Relaxed structures: CdSe/Zn0.1875Cd0.375Mg0.4375Se on Zn0.125Cd0.875Se(001)

Each layer is strained to the substrate's lattice, and an alloy is one quasirandom cell.

Bulk Zn0.1875Cd0.375Mg0.4375Se, strained in its (001) plane (6 Cd, 7 Mg, 16 Se and 3 Zn atoms), relaxed in r2SCAN+rVV10:
32
Lattice="8.5659 0 0 0 8.5659 0 0 0 11.5761" pbc="T T T"
Mg 4.284 4.285 0.745
Mg 4.284 8.564 0.749
Zn 8.553 4.3 0.751
Zn 8.549 8.547 0.777
Se 6.487 0.001 2.15
Se 2.074 4.336 2.064
Se 6.484 4.28 2.098
Se 2.069 8.513 2.113
Mg 6.456 6.396 3.544
Cd 2.1 2.163 3.583
Mg 6.481 2.168 3.552
Mg 2.107 6.397 3.588
Se 4.292 6.358 4.945
Se 4.351 2.19 4.997
Se 8.554 6.305 5.041
Se 8.511 2.261 5.118
Mg 4.288 4.286 6.482
Zn 8.539 4.31 6.507
Cd 4.321 8.544 6.457
Cd 8.555 8.542 6.47
Se 2.067 4.29 7.834
Se 6.485 4.352 7.896
Se 6.438 8.512 8.04
Se 2.154 8.564 7.965
Cd 2.094 2.182 9.446
Cd 6.477 2.189 9.439
Cd 2.106 6.389 9.463
Mg 6.455 6.397 9.48
Se 4.284 2.149 10.933
Se 4.331 6.416 10.908
Se 8.521 6.425 11.016
Se 0.002 2.141 11.068

A superlattice of the two layers (31 Cd, 12 Mg, 48 Se and 5 Zn atoms), relaxed in r2SCAN:
96
Lattice="8.5659 0 0 0 8.5659 0 0 0 35.958" pbc="T T T"
Cd 4.291 4.293 0.742
Cd 4.291 8.556 0.748
Cd 0 4.295 0.793
Cd 8.564 8.554 0.799
Se 2.16 4.283 2.318
Se 6.413 4.288 2.333
Se 2.16 8.562 2.322
Se 6.412 8.557 2.337
Cd 2.151 2.14 3.88
Cd 6.422 2.14 3.884
Cd 2.153 6.422 3.885
Cd 6.422 6.422 3.899
Se 0.005 2.14 5.434
Se 4.285 2.139 5.446
Se 0.009 6.424 5.441
Se 4.283 6.424 5.454
Cd 0.005 0.001 7.002
Cd 4.286 0.001 7.009
Cd 0.005 4.28 6.999
Cd 4.286 4.279 7.005
Se 2.145 -0.001 8.564
Se 6.43 -0.001 8.562
Se 2.145 4.281 8.56
Se 6.429 4.282 8.559
Cd 2.15 2.142 10.121
Cd 6.424 2.142 10.122
Cd 2.15 6.421 10.122
Cd 6.424 6.422 10.122
Se 0.004 2.144 11.671
Se 4.286 2.144 11.688
Se 0.004 6.42 11.672
Se 4.286 6.42 11.691
Cd 0.003 0 13.223
Cd 4.282 0.001 13.249
Cd 0.003 4.281 13.235
Cd 4.282 4.28 13.26
Se 2.129 0.002 14.797
Se 6.438 0.006 14.789
Se 2.13 4.28 14.813
Se 6.437 4.276 14.805
Cd 6.451 6.431 16.347
Cd 2.102 2.133 16.374
Cd 6.46 2.133 16.37
Cd 2.108 6.431 16.364
Se 4.282 2.125 17.884
Se 4.287 6.441 17.871
Se 8.562 2.129 17.993
Se 8.553 6.436 17.966
Mg 4.286 4.286 19.241
Zn 8.547 4.296 19.268
Mg 4.287 8.562 19.297
Zn 8.548 8.552 19.312
Se 2.076 4.338 20.578
Se 6.477 4.284 20.62
Se 2.066 8.518 20.652
Se 6.489 8.564 20.693
Cd 2.097 2.174 22.116
Mg 6.472 2.171 22.088
Mg 2.097 6.395 22.114
Mg 6.461 6.393 22.095
Se 4.348 2.198 23.537
Se 4.284 6.359 23.477
Se 8.503 2.261 23.648
Se 8.557 6.307 23.582
Mg 4.293 4.295 25.021
Zn 8.542 4.307 25.044
Cd 4.309 8.546 24.997
Cd 8.55 8.547 25.017
Se 2.071 4.288 26.374
Se 6.483 4.346 26.431
Se 2.147 0.001 26.521
Se 6.428 8.514 26.584
Cd 2.09 2.19 28.007
Cd 6.467 2.192 27.996
Cd 2.102 6.382 28.016
Mg 6.46 6.388 28.004
Se 4.343 6.397 29.443
Se 4.281 2.164 29.5
Se 8.558 2.153 29.63
Se 8.508 6.412 29.564
Mg 4.293 8.549 30.844
Mg 4.292 4.297 30.899
Zn 8.541 4.305 30.917
Zn 8.541 8.542 30.895
Se 2.076 4.348 32.225
Se 2.083 8.5 32.196
Se 6.478 4.288 32.291
Se 6.472 8.558 32.262
Cd 2.116 2.133 33.689
Mg 6.464 2.133 33.698
Mg 2.108 6.432 33.728
Mg 6.454 6.431 33.721
Se 4.339 2.137 35.146
Se 4.282 6.428 35.108
Se 8.521 2.135 35.216
Se 8.564 6.43 35.177
